Relaxed structures from a DFT study of HexSH adsorbed on β-Si3N4(0001) with 6.0 NH2 and 6.0 NH per nm²

They can include metastable forms and reference structures, such as a clean host or a free molecule. Learned potentials proposed many of the starting structures, and made any amorphous part.

A slab (C6H59N69SSi45), relaxed in r2SCAN+rVV10 with the first 60 atoms held:
180
Lattice="13.1581 0 0 -6.5791 11.3953 0 0 0 33" pbc="T T F"
H 10.907 0.976 5
H 6.859 1.361 5
H 1.971 1.461 5
H 4.328 4.775 5
H 0.28 5.159 5
H 8.55 5.26 5
H -2.251 8.573 5
H 6.859 8.957 5
H 1.971 9.058 5
H 4.546 1.866 5.36
H -0.657 2.727 5.36
H 9.268 3.005 5.359
H -2.033 5.664 5.36
H 5.922 6.525 5.36
H 2.689 6.803 5.359
H 4.546 9.463 5.36
H -0.657 10.323 5.36
H -3.89 10.602 5.359
N 8.772 0 6.197
Si 10.487 0.212 6.197
Si 7.731 1.379 6.197
Si 1.52 2.207 6.197
N -0.203 2.392 6.197
N 4.609 2.426 6.197
N 8.752 2.779 6.197
N 2.193 3.798 6.197
Si 3.908 4.011 6.197
Si 1.152 5.177 6.197
Si 8.099 6.006 6.197
N -1.97 6.225 6.197
N 6.376 6.191 6.197
N 2.173 6.577 6.197
N -4.386 7.597 6.197
Si -2.672 7.809 6.197
Si 7.731 8.975 6.197
Si 1.52 9.804 6.197
N -0.203 9.989 6.197
N 4.609 10.023 6.197
N -4.406 10.375 6.197
N 4.386 0 7.649
N 10.985 1.02 7.649
N 1.97 1.372 7.649
N 6.782 1.406 7.649
Si 5.059 1.591 7.649
Si -1.152 2.42 7.649
Si 9.251 3.586 7.649
N -2.193 3.799 7.649
N 4.406 4.818 7.649
N 0.203 5.205 7.649
N 8.549 5.171 7.649
Si -1.52 5.389 7.649
Si 5.427 6.218 7.649
Si 2.672 7.384 7.649
N 4.386 7.597 7.649
N -2.173 8.617 7.649
N 1.97 8.969 7.649
N 6.782 9.003 7.649
Si 5.059 9.188 7.649
Si -1.152 10.017 7.649
Si -3.908 11.183 7.649
N 8.772 0 9.131
Si 10.493 0.2 9.102
Si 7.738 1.391 9.103
Si 1.506 2.208 9.102
N -0.22 2.393 9.095
N 4.618 2.413 9.095
N 8.76 2.793 9.096
N 2.192 3.798 9.132
Si 3.914 3.998 9.102
Si 1.158 5.189 9.102
Si 8.085 6.006 9.102
N -1.963 6.211 9.095
N 6.36 6.188 9.095
N 2.18 6.59 9.095
N -4.387 7.596 9.131
Si -2.666 7.797 9.101
Si 7.738 8.987 9.102
Si 1.506 9.805 9.103
N -0.219 9.989 9.094
N 4.617 10.01 9.094
N -4.399 10.389 9.095
N 4.387 0 10.65
N 10.991 1.003 10.556
N 1.951 1.377 10.557
N 6.797 1.422 10.558
Si 5.077 1.587 10.558
Si -1.164 2.41 10.556
Si 9.245 3.6 10.559
N 4.41 4.8 10.557
N 0.215 5.219 10.557
N 8.531 5.174 10.558
Si -1.505 5.387 10.558
Si 5.415 6.205 10.556
Si 2.666 7.4 10.556
N 4.385 7.594 10.645
N -2.17 8.6 10.553
N 1.952 8.973 10.556
N 6.794 9.015 10.556
Si 5.074 9.18 10.553
Si -1.162 10.005 10.556
Si -3.912 11.199 10.557
N -2.195 3.8 10.654
N -0.158 2.426 11.938
N 4.557 2.453 11.936
N 8.754 2.722 11.943
N 6.42 6.219 11.939
N -2.018 6.255 11.941
N 2.172 6.525 11.938
N -0.157 10.01 11.937
N 4.556 10.039 11.934
N -4.408 10.323 11.938
Si 10.477 0.219 12.014
Si 7.721 1.358 12.027
Si 1.537 2.21 12.02
Si 3.896 4.026 12.02
Si 1.144 5.163 12.019
Si 8.115 6.011 12.017
Si -2.683 7.83 12.018
Si 7.721 8.961 12.019
Si 1.538 9.802 12.023
N 2.191 3.8 12.186
N -4.387 7.599 12.185
N 2.194 11.393 12.185
H 4.144 1.82 12.619
H 9.514 2.676 12.62
H -0.494 3.109 12.617
H -2.435 5.622 12.622
H 2.924 6.488 12.625
H 6.081 6.898 12.62
H 4.132 9.407 12.612
H -3.649 10.276 12.618
H -0.501 10.685 12.618
N 10.949 1.096 13.431
N 6.713 1.288 13.419
N 2.094 1.377 13.428
N 4.337 4.927 13.428
N 0.142 5.096 13.428
N 8.671 5.176 13.43
N -2.253 8.744 13.418
N 6.72 8.889 13.427
N 2.104 8.979 13.431
H 11.939 1.305 13.489
H 1.783 0.425 13.56
H 6.029 2.013 13.573
H 8.33 4.233 13.56
H 5.316 5.132 13.562
H -0.515 5.852 13.562
H 1.787 8.035 13.592
H -1.274 8.938 13.577
H 6.043 9.627 13.558
H 10.637 0.628 14.275
H 7.104 0.93 14.278
H 2.029 1.911 14.284
H 3.904 4.604 14.282
H 0.637 4.883 14.283
H 8.578 5.719 14.279
H -2.721 8.46 14.265
H 7.218 8.686 14.283
H 2.097 9.532 14.277
H 9.139 2.313 14.993
H -2.082 3.87 15.02
H -2.266 6.371 15.161
C 9.211 2.119 16.066
C -2.076 3.828 16.116
S 8.768 0.358 16.215
H 11.303 1.691 16.182
H 9.224 4.905 16.331
C -2.341 6.341 16.254
H -4.194 7.474 16.307
H -1.031 3.956 16.422
H -2.747 8.472 16.5
C 10.611 2.446 16.563
H 8.445 2.712 16.565
H -1.318 6.444 16.633
C 10.263 4.986 16.671
C -3.192 7.505 16.747
H 8.867 0.267 17.552
H 10.637 2.37 17.657
H 10.228 4.925 17.767
H -3.314 7.47 17.832

A slab (C6H59N69SSi45), relaxed in r2SCAN+rVV10 with the first 60 atoms held:
180
Lattice="13.1581 0 0 -6.5791 11.3953 0 0 0 33" pbc="T T F"
H 10.907 0.976 5
H 6.859 1.361 5
H 1.971 1.461 5
H 4.328 4.775 5
H 0.28 5.159 5
H 8.55 5.26 5
H -2.251 8.573 5
H 6.859 8.957 5
H 1.971 9.058 5
H 4.546 1.866 5.36
H -0.657 2.727 5.36
H 9.268 3.005 5.359
H -2.033 5.664 5.36
H 5.922 6.525 5.36
H 2.689 6.803 5.359
H 4.546 9.463 5.36
H -0.657 10.323 5.36
H -3.89 10.602 5.359
N 8.772 0 6.197
Si 10.487 0.212 6.197
Si 7.731 1.379 6.197
Si 1.52 2.207 6.197
N -0.203 2.392 6.197
N 4.609 2.426 6.197
N 8.752 2.779 6.197
N 2.193 3.798 6.197
Si 3.908 4.011 6.197
Si 1.152 5.177 6.197
Si 8.099 6.006 6.197
N -1.97 6.225 6.197
N 6.376 6.191 6.197
N 2.173 6.577 6.197
N -4.386 7.597 6.197
Si -2.672 7.809 6.197
Si 7.731 8.975 6.197
Si 1.52 9.804 6.197
N -0.203 9.989 6.197
N 4.609 10.023 6.197
N -4.406 10.375 6.197
N 4.386 0 7.649
N 10.985 1.02 7.649
N 1.97 1.372 7.649
N 6.782 1.406 7.649
Si 5.059 1.591 7.649
Si -1.152 2.42 7.649
Si 9.251 3.586 7.649
N -2.193 3.799 7.649
N 4.406 4.818 7.649
N 0.203 5.205 7.649
N 8.549 5.171 7.649
Si -1.52 5.389 7.649
Si 5.427 6.218 7.649
Si 2.672 7.384 7.649
N 4.386 7.597 7.649
N -2.173 8.617 7.649
N 1.97 8.969 7.649
N 6.782 9.003 7.649
Si 5.059 9.188 7.649
Si -1.152 10.017 7.649
Si -3.908 11.183 7.649
N 8.772 0 9.13
Si 10.493 0.2 9.102
Si 7.738 1.39 9.102
Si 1.506 2.208 9.102
N -0.219 2.392 9.096
N 4.617 2.413 9.094
N 8.76 2.792 9.095
N 2.193 3.799 9.133
Si 3.914 3.999 9.103
Si 1.159 5.189 9.101
Si 8.085 6.006 9.102
N -1.963 6.211 9.094
N 6.36 6.19 9.095
N 2.181 6.591 9.095
N -4.386 7.597 9.131
Si -2.665 7.798 9.102
Si 7.738 8.988 9.102
Si 1.506 9.804 9.102
N -0.219 9.988 9.095
N 4.617 10.01 9.095
N -4.399 10.39 9.095
N 4.386 0 10.649
N 10.99 1.002 10.556
N 1.953 1.378 10.557
N 6.794 1.419 10.555
Si 5.074 1.587 10.556
Si -1.162 2.406 10.559
Si 9.245 3.601 10.557
N 4.41 4.802 10.557
N 0.214 5.218 10.554
N 8.532 5.175 10.556
Si -1.506 5.384 10.555
Si 5.416 6.207 10.556
Si 2.668 7.401 10.557
N 4.386 7.598 10.649
N -2.168 8.6 10.557
N 1.952 8.973 10.557
N 6.795 9.017 10.557
Si 5.075 9.185 10.557
Si -1.163 10.006 10.558
Si -3.912 11.199 10.557
N -2.193 3.797 10.652
N -0.155 2.416 11.942
N 4.56 2.453 11.936
N 8.75 2.724 11.937
N -2.025 6.249 11.935
N 6.423 6.22 11.937
N 2.177 6.522 11.939
N -0.158 10.017 11.94
N 4.564 10.05 11.939
N -4.406 10.322 11.938
Si 10.474 0.226 12.017
Si 7.719 1.362 12.021
Si 1.541 2.208 12.022
Si 3.899 4.026 12.021
Si 1.144 5.162 12.014
Si 8.117 6.008 12.019
Si -2.683 7.825 12.019
Si 7.722 8.96 12.02
Si 1.537 9.806 12.021
N 8.771 0.001 12.179
N 2.193 3.801 12.193
N -4.387 7.598 12.184
H 4.15 1.819 12.621
H 9.505 2.684 12.621
H -0.497 3.091 12.624
H -2.45 5.617 12.613
H 2.934 6.474 12.62
H 6.083 6.897 12.619
H 4.147 9.418 12.622
H -3.649 10.278 12.62
H -0.494 10.697 12.623
N 10.913 1.125 13.428
N 6.722 1.29 13.43
N 2.111 1.373 13.424
N 4.35 4.927 13.427
N 0.123 5.11 13.411
N 8.675 5.171 13.427
N -2.241 8.723 13.428
N 6.722 8.889 13.428
N 2.101 8.976 13.428
H 5.333 5.13 13.544
H -0.543 5.866 13.498
H 1.802 0.423 13.566
H 11.897 1.283 13.592
H 6.062 2.045 13.554
H 8.328 4.231 13.562
H 1.794 8.024 13.562
H -1.263 8.937 13.56
H 6.053 9.633 13.565
H 10.428 0.844 14.271
H 7.248 1.133 14.28
H 2.09 1.907 14.28
H 3.942 4.586 14.286
H 0.637 4.979 14.271
H 8.587 5.702 14.283
H -2.673 8.404 14.283
H 7.215 8.669 14.282
H 2.039 9.513 14.283
H 10.893 3.416 14.852
H 0.125 2.72 15.176
H 2.126 4.117 15.327
C 10.716 3.385 15.93
H 1.823 6.519 15.965
S 8.992 2.811 16.078
H 11.497 1.434 16.328
C 0.008 2.788 16.265
H -2.383 4.408 16.304
H -0.115 4.942 16.264
H 3.456 5.985 16.349
C 1.963 4.397 16.377
C 11.715 2.466 16.617
C 2.403 5.838 16.594
H 0.656 2.015 16.695
C 0.495 4.157 16.724
H 2.589 3.716 16.964
H 8.958 2.748 17.42
H 2.253 6.14 17.634
H 11.572 2.518 17.703
H 0.355 4.262 17.807

A slab (C6H59N69SSi45), relaxed in r2SCAN+rVV10 with the first 60 atoms held:
180
Lattice="13.1581 0 0 -6.5791 11.3953 0 0 0 33" pbc="T T F"
H 10.907 0.976 5
H 6.859 1.361 5
H 1.971 1.461 5
H 4.328 4.775 5
H 0.28 5.159 5
H 8.55 5.26 5
H -2.251 8.573 5
H 6.859 8.957 5
H 1.971 9.058 5
H 4.546 1.866 5.36
H -0.657 2.727 5.36
H 9.268 3.005 5.359
H -2.033 5.664 5.36
H 5.922 6.525 5.36
H 2.689 6.803 5.359
H 4.546 9.463 5.36
H -0.657 10.323 5.36
H -3.89 10.602 5.359
N 8.772 0 6.197
Si 10.487 0.212 6.197
Si 7.731 1.379 6.197
Si 1.52 2.207 6.197
N -0.203 2.392 6.197
N 4.609 2.426 6.197
N 8.752 2.779 6.197
N 2.193 3.798 6.197
Si 3.908 4.011 6.197
Si 1.152 5.177 6.197
Si 8.099 6.006 6.197
N -1.97 6.225 6.197
N 6.376 6.191 6.197
N 2.173 6.577 6.197
N -4.386 7.597 6.197
Si -2.672 7.809 6.197
Si 7.731 8.975 6.197
Si 1.52 9.804 6.197
N -0.203 9.989 6.197
N 4.609 10.023 6.197
N -4.406 10.375 6.197
N 4.386 0 7.649
N 10.985 1.02 7.649
N 1.97 1.372 7.649
N 6.782 1.406 7.649
Si 5.059 1.591 7.649
Si -1.152 2.42 7.649
Si 9.251 3.586 7.649
N -2.193 3.799 7.649
N 4.406 4.818 7.649
N 0.203 5.205 7.649
N 8.549 5.171 7.649
Si -1.52 5.389 7.649
Si 5.427 6.218 7.649
Si 2.672 7.384 7.649
N 4.386 7.597 7.649
N -2.173 8.617 7.649
N 1.97 8.969 7.649
N 6.782 9.003 7.649
Si 5.059 9.188 7.649
Si -1.152 10.017 7.649
Si -3.908 11.183 7.649
N 8.772 0.001 9.131
Si 10.493 0.201 9.102
Si 7.738 1.391 9.102
Si 1.506 2.208 9.103
N -0.219 2.393 9.095
N 4.617 2.413 9.095
N 8.759 2.793 9.095
N 2.193 3.799 9.133
Si 3.914 3.999 9.103
Si 1.159 5.189 9.101
Si 8.085 6.007 9.103
N -1.962 6.211 9.095
N 6.36 6.19 9.095
N 2.18 6.591 9.095
N -4.386 7.597 9.131
Si -2.666 7.797 9.1
Si 7.738 8.988 9.102
Si 1.506 9.806 9.102
N -0.218 9.989 9.094
N 4.617 10.011 9.095
N -4.399 10.39 9.095
N 4.386 0 10.649
N 10.99 1.003 10.556
N 1.952 1.377 10.558
N 6.794 1.421 10.557
Si 5.075 1.587 10.557
Si -1.165 2.409 10.556
Si 9.244 3.603 10.557
N 4.411 4.801 10.557
N 0.215 5.218 10.557
N 8.53 5.177 10.557
Si -1.506 5.385 10.556
Si 5.416 6.208 10.557
Si 2.669 7.403 10.555
N 4.387 7.599 10.648
N -2.167 8.599 10.552
N 1.952 8.974 10.556
N 6.796 9.018 10.557
Si 5.076 9.186 10.557
Si -1.163 10.006 10.555
Si -3.912 11.199 10.557
N -2.194 3.799 10.651
N -0.155 2.424 11.935
N 4.561 2.451 11.939
N 8.752 2.726 11.939
N -2.016 6.249 11.94
N 6.421 6.221 11.939
N 2.18 6.523 11.937
N -0.155 10.02 11.936
N 4.561 10.052 11.937
N -4.404 10.322 11.94
Si 10.477 0.23 12.021
Si 7.722 1.365 12.021
Si 1.539 2.209 12.023
Si 3.9 4.025 12.021
Si 1.151 5.161 12.011
Si 8.114 6.008 12.023
Si -2.682 7.824 12.012
Si 7.723 8.961 12.022
Si 1.539 9.809 12.019
N 8.772 0.003 12.183
N 2.194 3.799 12.187
N -4.386 7.599 12.187
H 4.148 1.819 12.624
H 9.509 2.681 12.62
H -0.508 3.074 12.633
H -2.453 5.62 12.615
H 2.94 6.473 12.615
H 6.082 6.9 12.62
H 4.148 9.42 12.621
H -3.647 10.277 12.621
H -0.496 10.696 12.619
N 10.916 1.135 13.424
N 6.722 1.294 13.43
N 2.094 1.376 13.432
N 4.34 4.926 13.43
N 0.155 5.132 13.44
N 8.685 5.18 13.422
N -2.229 8.729 13.411
N 6.713 8.895 13.422
N 2.098 8.976 13.426
H -0.491 5.91 13.514
H -1.248 8.929 13.541
H 6.045 9.642 13.55
H 1.781 0.424 13.558
H 11.893 1.324 13.591
H 6.06 2.045 13.563
H 8.409 4.222 13.577
H 5.321 5.134 13.556
H 1.793 8.023 13.56
H 10.449 0.872 14.28
H 7.227 1.095 14.283
H 2.006 1.906 14.289
H 3.924 4.584 14.285
H 0.717 5.056 14.28
H 8.682 5.71 14.281
H -2.661 8.405 14.263
H 7.192 8.677 14.284
H 2.047 9.51 14.282
H -1.333 3.994 14.751
H -4.339 8.233 15.533
H -3.338 10.527 15.515
S -2.013 3.547 15.831
H -3.089 6.252 15.918
H -0.662 6.349 16.007
H -5.022 10.591 16.041
H -1.898 8.534 16.167
C -4.028 10.221 16.306
C -4.022 8.707 16.472
C -2.621 6.619 16.836
C -1.209 6.055 16.911
C -2.658 8.143 16.856
H -0.095 4.214 17.132
C -1.134 4.543 17.084
H -4.764 8.403 17.219
H -3.722 10.718 17.229
H -3.225 6.22 17.66
H -0.675 6.511 17.754
H -2.372 8.514 17.847
H -1.604 4.25 18.027

A slab (C6H59N69SSi45), relaxed in r2SCAN+rVV10 with the first 60 atoms held:
180
Lattice="13.1581 0 0 -6.5791 11.3953 0 0 0 33" pbc="T T F"
H 10.907 0.976 5
H 6.859 1.361 5
H 1.971 1.461 5
H 4.328 4.775 5
H 0.28 5.159 5
H 8.55 5.26 5
H -2.251 8.573 5
H 6.859 8.957 5
H 1.971 9.058 5
H 4.546 1.866 5.36
H -0.657 2.727 5.36
H 9.268 3.005 5.359
H -2.033 5.664 5.36
H 5.922 6.525 5.36
H 2.689 6.803 5.359
H 4.546 9.463 5.36
H -0.657 10.323 5.36
H -3.89 10.602 5.359
N 8.772 0 6.197
Si 10.487 0.212 6.197
Si 7.731 1.379 6.197
Si 1.52 2.207 6.197
N -0.203 2.392 6.197
N 4.609 2.426 6.197
N 8.752 2.779 6.197
N 2.193 3.798 6.197
Si 3.908 4.011 6.197
Si 1.152 5.177 6.197
Si 8.099 6.006 6.197
N -1.97 6.225 6.197
N 6.376 6.191 6.197
N 2.173 6.577 6.197
N -4.386 7.597 6.197
Si -2.672 7.809 6.197
Si 7.731 8.975 6.197
Si 1.52 9.804 6.197
N -0.203 9.989 6.197
N 4.609 10.023 6.197
N -4.406 10.375 6.197
N 4.386 0 7.649
N 10.985 1.02 7.649
N 1.97 1.372 7.649
N 6.782 1.406 7.649
Si 5.059 1.591 7.649
Si -1.152 2.42 7.649
Si 9.251 3.586 7.649
N -2.193 3.799 7.649
N 4.406 4.818 7.649
N 0.203 5.205 7.649
N 8.549 5.171 7.649
Si -1.52 5.389 7.649
Si 5.427 6.218 7.649
Si 2.672 7.384 7.649
N 4.386 7.597 7.649
N -2.173 8.617 7.649
N 1.97 8.969 7.649
N 6.782 9.003 7.649
Si 5.059 9.188 7.649
Si -1.152 10.017 7.649
Si -3.908 11.183 7.649
N 8.772 0 9.131
Si 10.493 0.201 9.103
Si 7.738 1.39 9.102
Si 1.506 2.208 9.101
N -0.219 2.392 9.095
N 4.617 2.413 9.095
N 8.76 2.792 9.094
N 2.192 3.799 9.132
Si 3.913 3.999 9.103
Si 1.158 5.189 9.103
Si 8.085 6.007 9.102
N -1.962 6.211 9.095
N 6.36 6.19 9.095
N 2.18 6.591 9.095
N -4.386 7.597 9.132
Si -2.665 7.797 9.1
Si 7.737 8.987 9.103
Si 1.506 9.805 9.102
N -0.219 9.99 9.094
N 4.618 10.01 9.095
N -4.399 10.389 9.095
N 10.99 1.002 10.557
N 1.952 1.376 10.556
N 6.795 1.421 10.556
Si 5.076 1.588 10.556
Si -1.164 2.408 10.557
Si 9.247 3.602 10.555
N -2.193 3.798 10.649
N 4.409 4.803 10.557
N 0.216 5.218 10.559
N 8.531 5.176 10.556
Si -1.504 5.385 10.557
Si 5.414 6.208 10.555
Si 2.666 7.4 10.558
N 4.385 7.598 10.649
N -2.166 8.6 10.552
N 1.952 8.973 10.557
N 6.795 9.016 10.558
Si 5.075 9.185 10.558
Si -1.163 10.007 10.555
Si -3.913 11.198 10.557
N 4.385 0.001 10.652
N -0.158 2.419 11.939
N 4.562 2.456 11.935
N 8.755 2.726 11.937
N -2.021 6.249 11.939
N 6.42 6.223 11.936
N 2.175 6.522 11.94
N -0.155 10.027 11.934
N 4.563 10.051 11.941
N -4.408 10.322 11.939
Si 10.476 0.229 12.022
Si 7.724 1.365 12.019
Si 1.537 2.21 12.017
Si 3.898 4.028 12.022
Si 1.144 5.161 12.023
Si 8.114 6.008 12.018
Si -2.68 7.825 12.015
Si 7.722 8.958 12.022
Si 1.538 9.808 12.02
N 8.772 0.002 12.184
N 2.193 3.797 12.188
N -4.385 7.597 12.188
H 4.165 1.825 12.628
H 9.51 2.681 12.62
H -0.497 3.098 12.621
H -2.442 5.618 12.62
H 2.929 6.481 12.625
H 6.078 6.897 12.619
H 4.147 9.419 12.624
H -3.647 10.268 12.616
H -0.494 10.705 12.616
N 10.913 1.133 13.428
N 6.724 1.306 13.427
N 2.085 1.363 13.428
N 4.341 4.925 13.431
N 0.14 5.091 13.429
N 8.66 5.168 13.427
N -2.226 8.744 13.401
N 6.724 8.886 13.431
N 2.092 8.975 13.43
H 8.345 4.214 13.54
H -1.248 8.972 13.514
H 1.715 0.43 13.561
H 11.891 1.342 13.569
H 6.087 2.074 13.584
H 5.322 5.128 13.556
H -0.533 5.834 13.557
H 1.777 8.024 13.558
H 6.052 9.625 13.578
H 10.47 0.825 14.283
H 7.203 1.05 14.279
H 2.029 1.908 14.278
H 3.929 4.577 14.287
H 0.631 4.884 14.288
H 8.552 5.691 14.285
H -2.628 8.421 14.268
H 7.204 8.636 14.284
H 2.009 9.508 14.284
H 4.079 0.364 14.619
H -2.624 4.797 15.314
H -4.057 9.684 15.432
H -3.534 7.233 15.545
S 4.642 0.415 15.841
H -1.132 6.697 15.951
C -2.267 4.907 16.341
H -1.801 9.008 16.262
H -1.403 4.25 16.459
C -3.094 7.31 16.549
C -3.786 9.772 16.491
H 2.353 0.496 16.583
C -1.909 6.356 16.646
C -2.702 8.758 16.83
C -3.39 11.217 16.773
H 10.106 4.547 17.011
H -4.695 9.551 17.065
H -3.885 6.994 17.241
H -1.473 6.432 17.649
H -3.109 11.339 17.823
H -2.426 8.858 17.887
